Relaxed crystal structures

K3NaCr2O8 (P-3m1), relaxed in PBE:
{"group": "P-3m1", "cell": {"a": 5.952, "c": 7.625}, "sites": [["K", "1a", 0, 0, 0], ["K", "2d", "1/3", "2/3", 0.3311], ["Na", "1b", 0, 0, 0.5], ["Cr", "2d", "1/3", "2/3", 0.7729], ["O", "2d", "1/3", "2/3", 0.9872], ["O", "6i", 0.1821, 0.8179, 0.697]]}

K3CrO8 (I-42m), relaxed in PBE:
{"group": "I-42m", "cell": {"a": 6.795, "c": 7.829}, "sites": [["Cr", "2a", 0, 0, 0], ["K", "2b", 0, 0, 0.5], ["K", "4d", 0, 0.5, 0.25], ["O", "8i", 0.1328, 0.1328, 0.1773], ["O", "8i", 0.2044, 0.2044, 0.0154]]}

K3NaCr2O10 (C2/m), no spin, relaxed in PBE:
{"group": "C2/m", "cell": {"a": 10.708, "b": 6.052, "c": 7.999, "beta": 88.37}, "sites": [["K", "2a", 0, 0, 0], ["K", "4i", 0.3433, 0, 0.3068], ["Na", "2c", 0, 0, 0.5], ["Cr", "4i", 0.3186, 0, 0.7382], ["O", "4i", 0.166, 0, 0.7262], ["O", "8j", 0.3747, 0.2178, 0.6321], ["O", "8j", 0.3629, 0.1208, 0.9429]]}

NaCr3O8 (C2/m), relaxed in PBE:
{"group": "C2/m", "cell": {"a": 8.664, "b": 5.484, "c": 7.008, "beta": 89.82}, "sites": [["Na", "2c", 0, 0, 0.5], ["Cr", "2a", 0, 0, 0], ["Cr", "4i", 0.3548, 0, 0.222], ["O", "4i", 0.2169, 0, 0.0598], ["O", "4i", 0.2815, 0, 0.4322], ["O", "8j", 0.4645, 0.2546, 0.1972]]}

CrO3 (Ama2), relaxed in PBE:
{"group": "Ama2", "cell": {"a": 5.771, "b": 9.855, "c": 5.225}, "sites": [["Cr", "4b", 0.25, 0.0856, 0.5], ["O", "4a", 0, 0, 0.3945], ["O", "4b", 0.25, 0.2342, 0.3871], ["O", "4b", 0.25, 0.0933, 0.8011]]}

CrO3 (R3m), relaxed in PBE:
{"group": "R3m", "cell": {"a": 5.675, "c": 7.86}, "sites": [["Cr", "3a", 0, 0, 0.052], ["O", "9b", 0.153, 0.847, 0.1203]]}

Na3CrO7 (Cmm2), relaxed in PBE:
{"group": "Cmm2", "cell": {"a": 7.572, "b": 8.555, "c": 5.864}, "sites": [["Na", "2a", 0, 0, 0], ["Na", "4c", 0.25, 0.25, 0.3838], ["Cr", "2b", 0, 0.5, 0.0362], ["O", "4d", 0.3192, 0, 0.8803], ["O", "4e", 0, 0.3384, 0.1987], ["O", "4d", 0.1482, 0, 0.3909], ["O", "2a", 0, 0, 0.5206]]}

Na3CrO4(O2)2 (P2), relaxed in PBE:
{"group": "P2", "cell": {"a": 4.937, "b": 8.117, "c": 4.966, "beta": 90.03}, "sites": [["Na", "1a", 0, 0, 0], ["Na", "1b", 0, 0.3289, 0.5], ["Na", "1c", 0.5, 0.668, 0], ["Cr", "1d", 0.5, 0.9985, 0.5], ["O", "2e", 0.0942, 0.4904, 0.9109], ["O", "2e", 0.275, 0.1158, 0.3428], ["O", "2e", 0.3423, 0.8815, 0.7243], ["O", "2e", 0.4073, 0.5041, 0.4118]]}
